Relaxed structures: Pmmn Cu3Sn(001) on F-43m ZnSe(100)

4 cells of Cu3Sn(001) on 6 of ZnSe(100), with [010] along [001]; the film is strained by +3.4% and −1.1% in the plane and −1.3% along its normal. The learned potential PET-MAD placed the film on the substrate, for up to three pairs of terminations. DFT then relaxed up to 6 Å on each side of the interface, with the rest of the substrate held and the rest of the film rigid, and the same atoms of each slab alone.

The interface (72 Cu, 42 Se, 24 Sn and 42 Zn atoms), relaxed in r2SCAN+rVV10:
180
Lattice="3.9914 3.9914 0 -11.9743 11.9743 0 0 0 46.08" pbc="T T F"
Zn 1.99 2.002 6.918
Zn -2.001 5.994 6.918
Zn -5.993 9.985 6.918
Se -0.246 1.996 7.042
Se -4.238 5.988 7.042
Se 0.238 5.988 7.037
Se -8.229 9.979 7.042
Se -3.754 9.979 7.037
Se -7.745 13.97 7.037
Zn -0.005 3.993 8.505
Zn 3.988 3.991 8.504
Zn -3.996 7.985 8.505
Zn -0.004 7.982 8.504
Zn -7.988 11.976 8.505
Zn -3.995 11.974 8.504
Se -2 4.002 9.933
Se 1.991 3.98 9.932
Se -5.991 7.994 9.933
Se -2.001 7.972 9.932
Se -9.983 11.985 9.933
Se -5.992 11.963 9.932
Zn -1.996 1.996 11.345
Zn 1.996 1.996 11.345
Zn -5.987 5.987 11.345
Zn -1.996 5.987 11.345
Zn -9.979 9.979 11.345
Zn -5.987 9.979 11.345
Se 0 1.996 12.756
Se -3.991 5.987 12.756
Se 0 5.987 12.756
Se -7.983 9.979 12.756
Se -3.991 9.979 12.756
Se -7.983 13.97 12.756
Zn 0 0 14.167
Zn -3.991 3.991 14.167
Zn 0 3.991 14.167
Zn -7.983 7.983 14.167
Zn -3.991 7.983 14.167
Zn -7.983 11.974 14.167
Se -1.996 3.991 15.578
Se 1.996 3.991 15.578
Se -5.987 7.983 15.578
Se -1.996 7.983 15.578
Se -9.979 11.974 15.578
Se -5.987 11.974 15.578
Zn -1.996 1.996 16.989
Zn 1.996 1.996 16.989
Zn -5.987 5.987 16.989
Zn -1.996 5.987 16.989
Zn -9.979 9.979 16.989
Zn -5.987 9.979 16.989
Se 0 1.996 18.401
Se -3.991 5.987 18.401
Se 0 5.987 18.401
Se -7.983 9.979 18.401
Se -3.991 9.979 18.401
Se -7.983 13.97 18.401
Zn -3.986 3.991 19.796
Zn 0.038 3.991 19.833
Zn 3.979 3.991 19.849
Zn -7.977 7.979 19.788
Zn -3.998 7.981 19.761
Zn -8.06 11.976 19.817
Se -6.013 11.96 21.126
Se -1.994 3.982 21.189
Se -5.966 7.943 21.162
Se -2.024 8.02 21.151
Se 2.003 3.986 21.326
Se -10.016 12.018 21.321
Zn -2.048 6.021 22.511
Zn -6.019 9.979 22.503
Zn -1.999 9.972 22.61
Zn -5.963 13.918 22.586
Zn -2.036 2.04 22.692
Zn 1.893 2.032 22.835
Se -7.942 9.508 23.854
Se -4.002 5.867 24.018
Se -0.136 6.276 23.957
Se -4.036 9.907 23.995
Se -7.898 13.597 24.094
Se -0.126 2.16 24.256
Zn -0.821 4.393 25.245
Zn -4.263 7.863 25.317
Zn -7.634 11.321 25.287
Sn -0.838 8.127 26.465
Sn -3.873 11.225 26.456
Sn -6.913 14.265 26.565
Sn 2.127 5.129 26.707
Cu -2.849 6.177 26.772
Cu -5.878 9.203 26.888
Cu 0.221 3.056 26.983
Cu -8.947 12.229 27.13
Cu -2.276 3.728 27.307
Cu -0.445 5.578 27.435
Cu -5.361 6.736 27.354
Cu -3.34 8.693 27.428
Cu -8.368 9.753 27.357
Cu -6.365 11.724 27.365
Cu 0.583 0.641 27.612
Cu 2.658 2.725 27.592
Cu -3.924 5.151 28.833
Cu -1.867 7.179 28.937
Cu -4.789 10.251 28.888
Cu -0.925 2.158 29.021
Cu -6.906 8.17 28.959
Cu -7.751 13.268 28.996
Cu 1.085 4.18 29.087
Cu -9.892 11.117 29.125
Cu 0.6 6.684 29.472
Cu -2.353 9.686 29.531
Cu -5.341 12.674 29.571
Sn -4.377 7.688 29.744
Sn -7.323 10.694 29.721
Sn 1.634 1.677 29.798
Cu 3.588 3.697 29.779
Sn -1.444 4.675 29.783
Sn -0.876 8.182 31.283
Sn -3.879 11.159 31.307
Sn 2.084 5.213 31.366
Sn -6.873 14.136 31.384
Cu 0.099 3.192 31.496
Cu -2.886 6.194 31.511
Cu -5.882 9.181 31.513
Cu -8.858 12.151 31.529
Cu 0.619 0.704 32.161
Cu 2.59 2.676 32.161
Cu -2.375 3.697 32.161
Cu -0.403 5.67 32.161
Cu -5.368 6.691 32.161
Cu -3.397 8.663 32.161
Cu -8.362 9.685 32.161
Cu -6.391 11.657 32.161
Cu -0.902 2.176 33.643
Cu 1.119 4.196 33.643
Cu -3.896 5.17 33.643
Cu -1.875 7.19 33.643
Cu -6.889 8.164 33.643
Cu -4.868 10.183 33.643
Cu -9.883 11.157 33.643
Cu -7.862 13.177 33.643
Cu 3.601 3.685 34.318
Cu 0.607 6.678 34.318
Cu -2.386 9.672 34.318
Cu -5.38 12.665 34.318
Sn 1.604 1.69 34.482
Sn -1.389 4.684 34.482
Sn -4.383 7.678 34.482
Sn -7.377 10.671 34.482
Sn 2.105 5.18 36.014
Sn -0.889 8.174 36.014
Sn -3.883 11.168 36.014
Sn -6.876 14.161 36.014
Cu 0.108 3.186 36.212
Cu -2.885 6.18 36.212
Cu -5.879 9.174 36.212
Cu -8.873 12.167 36.212
Cu 0.66 0.743 36.807
Cu 2.551 2.635 36.81
Cu -2.334 3.737 36.807
Cu -0.443 5.628 36.81
Cu -5.327 6.731 36.807
Cu -3.436 8.622 36.81
Cu -8.321 9.724 36.807
Cu -6.43 11.615 36.81
Cu -0.904 2.172 38.341
Cu 1.124 4.197 38.344
Cu -3.897 5.165 38.341
Cu -1.87 7.19 38.344
Cu -6.891 8.159 38.341
Cu -4.863 10.184 38.344
Cu -9.885 11.152 38.341
Cu -7.857 13.177 38.344
Cu 3.604 3.684 38.793
Cu 0.61 6.678 38.793
Cu -2.383 9.671 38.793
Cu -5.377 12.665 38.793
Sn 1.604 1.688 39.227
Sn -1.39 4.682 39.227
Sn -4.383 7.676 39.227
Sn -7.377 10.669 39.227

The strained slab of Pmmn Cu3Sn(001) alone (72 Cu and 24 Sn atoms), relaxed in r2SCAN+rVV10:
96
Lattice="3.9914 3.9914 0 -11.9743 11.9743 0 0 0 25.92" pbc="T T F"
Sn 2.086 5.166 6.64
Sn -0.908 8.16 6.64
Sn -3.901 11.153 6.64
Sn -6.895 14.147 6.64
Cu 0.09 3.171 7.09
Cu -2.904 6.164 7.09
Cu -5.897 9.158 7.09
Cu -8.891 12.152 7.09
Cu 0.583 0.671 7.521
Cu 2.59 2.677 7.521
Cu -2.41 3.664 7.521
Cu -0.403 5.67 7.521
Cu -5.404 6.658 7.521
Cu -3.397 8.664 7.521
Cu -8.397 9.652 7.521
Cu -6.391 11.658 7.521
Cu -0.973 2.108 9.048
Cu 1.152 4.233 9.048
Cu -3.966 5.102 9.048
Cu -1.841 7.227 9.048
Cu -6.96 8.095 9.048
Cu -4.835 10.22 9.048
Cu -9.954 11.089 9.048
Cu -7.828 13.214 9.048
Cu 3.582 3.67 9.691
Cu 0.589 6.663 9.691
Cu -2.405 9.657 9.691
Cu -5.399 12.65 9.691
Sn 1.587 1.674 9.797
Sn -1.407 4.668 9.797
Sn -4.401 7.662 9.797
Sn -7.394 10.655 9.797
Sn 2.085 5.167 11.414
Sn -0.909 8.16 11.414
Sn -3.902 11.154 11.414
Sn -6.896 14.148 11.414
Cu 0.089 3.171 11.525
Cu -2.905 6.165 11.525
Cu -5.898 9.159 11.525
Cu -8.892 12.152 11.525
Cu 0.6 0.688 12.2
Cu 2.571 2.661 12.201
Cu -2.394 3.682 12.2
Cu -0.423 5.654 12.201
Cu -5.387 6.675 12.2
Cu -3.416 8.648 12.201
Cu -8.381 9.669 12.2
Cu -6.41 11.641 12.201
Cu -0.921 2.161 13.683
Cu 1.1 4.181 13.682
Cu -3.915 5.154 13.683
Cu -1.894 7.174 13.682
Cu -6.908 8.148 13.683
Cu -4.887 10.168 13.682
Cu -9.902 11.142 13.683
Cu -7.881 13.161 13.682
Cu 3.582 3.669 14.358
Cu 0.588 6.663 14.358
Cu -2.405 9.656 14.358
Cu -5.399 12.65 14.358
Sn 1.585 1.675 14.521
Sn -1.408 4.668 14.521
Sn -4.402 7.662 14.521
Sn -7.396 10.655 14.521
Sn 2.085 5.165 16.054
Sn -0.908 8.158 16.054
Sn -3.902 11.152 16.054
Sn -6.895 14.145 16.054
Cu 0.089 3.171 16.252
Cu -2.904 6.164 16.252
Cu -5.898 9.158 16.252
Cu -8.892 12.151 16.252
Cu 0.641 0.728 16.846
Cu 2.532 2.619 16.849
Cu -2.353 3.721 16.846
Cu -0.462 5.612 16.849
Cu -5.346 6.715 16.846
Cu -3.455 8.606 16.849
Cu -8.34 9.708 16.846
Cu -6.449 11.599 16.849
Cu -0.923 2.156 18.381
Cu 1.105 4.181 18.384
Cu -3.917 5.15 18.381
Cu -1.889 7.175 18.384
Cu -6.91 8.143 18.381
Cu -4.882 10.168 18.384
Cu -9.904 11.137 18.381
Cu -7.876 13.162 18.384
Cu 3.585 3.668 18.832
Cu 0.591 6.662 18.832
Cu -2.402 9.655 18.832
Cu -5.396 12.649 18.832
Sn 1.585 1.673 19.266
Sn -1.409 4.666 19.266
Sn -4.402 7.66 19.266
Sn -7.396 10.653 19.266

The interface (72 Cu, 42 Se, 24 Sn and 42 Zn atoms), relaxed in r2SCAN+rVV10:
180
Lattice="3.9914 3.9914 0 -11.9743 11.9743 0 0 0 48" pbc="T T F"
Se -0.01 1.993 7.29
Se -4.001 5.985 7.29
Se -7.993 9.976 7.29
Zn -0.003 0.492 9.016
Zn 0 3.499 9.012
Zn -3.995 4.484 9.016
Zn -3.992 7.491 9.012
Zn -7.986 8.475 9.016
Zn -7.983 11.482 9.012
Se -1.997 3.993 10.333
Se 1.991 3.994 10.336
Se -5.989 7.984 10.333
Se -2.001 7.985 10.336
Se -9.98 11.976 10.333
Se -5.992 11.976 10.336
Zn -1.974 5.989 11.763
Zn 1.976 5.99 11.765
Zn -5.965 9.981 11.763
Zn -2.016 9.982 11.765
Zn -9.957 13.972 11.763
Zn -6.007 13.973 11.765
Se 0 1.996 13.17
Se -3.991 5.987 13.17
Se 0 5.987 13.17
Se -7.983 9.979 13.17
Se -3.991 9.979 13.17
Se -7.983 13.97 13.17
Zn 0 0 14.581
Zn -3.991 3.991 14.581
Zn 0 3.991 14.581
Zn -7.983 7.983 14.581
Zn -3.991 7.983 14.581
Zn -7.983 11.974 14.581
Se -1.996 3.991 15.992
Se 1.996 3.991 15.992
Se -5.987 7.983 15.992
Se -1.996 7.983 15.992
Se -9.979 11.974 15.992
Se -5.987 11.974 15.992
Zn -1.996 1.996 17.403
Zn 1.996 1.996 17.403
Zn -5.987 5.987 17.403
Zn -1.996 5.987 17.403
Zn -9.979 9.979 17.403
Zn -5.987 9.979 17.403
Se 0 1.996 18.814
Se -3.991 5.987 18.814
Se 0 5.987 18.814
Se -7.983 9.979 18.814
Se -3.991 9.979 18.814
Se -7.983 13.97 18.814
Zn 0 0 20.226
Zn -3.991 3.991 20.226
Zn 0 3.991 20.226
Zn -7.983 7.983 20.226
Zn -3.991 7.983 20.226
Zn -7.983 11.974 20.226
Se -5.987 7.984 21.523
Se -1.998 7.931 21.607
Se -5.983 12.026 21.608
Se -1.987 3.906 21.656
Se 1.996 3.989 21.726
Se -9.986 12.054 21.659
Zn -5.945 9.956 22.887
Zn -2.029 10.003 22.884
Zn -2.005 5.91 23.013
Zn -9.964 10.051 23.021
Zn 2.005 2.01 23.199
Zn 1.99 5.967 23.198
Se -4.088 6 24.291
Se -7.877 9.963 24.296
Se -3.985 9.977 24.297
Se -0.104 6.006 24.546
Se -7.877 13.949 24.55
Se 0 1.994 24.72
Zn -3.768 7.987 25.68
Zn -4.169 11.965 25.684
Zn -0.701 8.074 25.798
Zn -7.287 11.882 25.809
Zn -0.305 4.032 26.101
Zn -11.672 11.934 26.107
Se -2.633 4.817 27.02
Se -5.966 7.975 26.957
Se -9.347 11.142 27.015
Sn -2.424 8.421 28.02
Sn -5.54 11.527 28.004
Sn 0.691 5.342 28.255
Sn -8.662 14.603 28.263
Cu -1.439 3.39 28.461
Cu -4.503 6.492 28.472
Cu -7.447 9.456 28.469
Cu -10.521 12.568 28.466
Cu -1.921 6.006 29.044
Cu -0.007 7.896 28.986
Cu -4.912 9.082 28.972
Cu -3.05 10.867 28.973
Cu -7.958 12.046 28.976
Cu -6.041 13.943 29.041
Cu -0.866 1.099 29.139
Cu 0.878 2.883 29.142
Cu -4.536 12.411 30.45
Cu -3.435 7.532 30.459
Cu -1.531 9.408 30.475
Cu -6.429 10.546 30.463
Cu -0.482 4.495 30.57
Cu 1.489 6.466 30.587
Cu -9.456 13.477 30.591
Cu -7.482 15.453 30.572
Cu 2.005 3.986 31.153
Cu -0.988 6.976 31.162
Cu -3.982 9.974 31.16
Cu -6.979 12.971 31.155
Sn -5.981 7.982 31.293
Sn -8.944 10.958 31.349
Sn -3.008 4.994 31.352
Sn 0.008 1.991 31.484
Sn 0.507 5.484 32.907
Sn -2.493 8.48 32.867
Sn -5.473 11.467 32.864
Sn -8.471 14.461 32.907
Cu -1.508 3.515 33.097
Cu -4.49 6.49 33.084
Cu -7.467 9.466 33.088
Cu -10.448 12.44 33.094
Cu -0.977 1.004 33.745
Cu 0.994 2.976 33.746
Cu -3.97 3.998 33.745
Cu -1.999 5.97 33.746
Cu -6.964 6.991 33.745
Cu -4.993 8.964 33.746
Cu -9.957 9.985 33.745
Cu -7.986 11.957 33.746
Cu -0.477 4.497 35.227
Cu 1.494 6.468 35.228
Cu -3.47 7.49 35.227
Cu -1.5 9.462 35.228
Cu -6.464 10.484 35.227
Cu -4.493 12.455 35.228
Cu -9.457 13.477 35.227
Cu -7.487 15.449 35.228
Cu 2.005 3.985 35.903
Cu -0.989 6.979 35.903
Cu -3.982 9.972 35.903
Cu -6.976 12.966 35.903
Sn 0.009 1.991 36.066
Sn -2.985 4.984 36.066
Sn -5.979 7.978 36.066
Sn -8.972 10.971 36.066
Sn 0.509 5.481 37.599
Sn -2.485 8.474 37.599
Sn -5.478 11.468 37.599
Sn -8.472 14.461 37.599
Cu -1.487 3.487 37.797
Cu -4.481 6.48 37.797
Cu -7.475 9.474 37.797
Cu -10.468 12.467 37.797
Cu -0.936 1.044 38.391
Cu 0.955 2.935 38.394
Cu -3.929 4.037 38.391
Cu -2.038 5.928 38.394
Cu -6.923 7.031 38.391
Cu -5.032 8.922 38.394
Cu -9.916 10.024 38.391
Cu -8.025 11.915 38.394
Cu -0.472 4.497 39.929
Cu 1.492 6.463 39.926
Cu -3.465 7.491 39.929
Cu -1.502 9.457 39.926
Cu -6.459 10.484 39.929
Cu -4.495 12.45 39.926
Cu -9.452 13.478 39.929
Cu -7.489 15.444 39.926
Cu 2.008 3.984 40.377
Cu -0.985 6.978 40.377
Cu -3.979 9.971 40.377
Cu -6.973 12.965 40.377
Sn 0.008 1.989 40.812
Sn -2.985 4.982 40.812
Sn -5.979 7.976 40.812
Sn -8.973 10.969 40.812
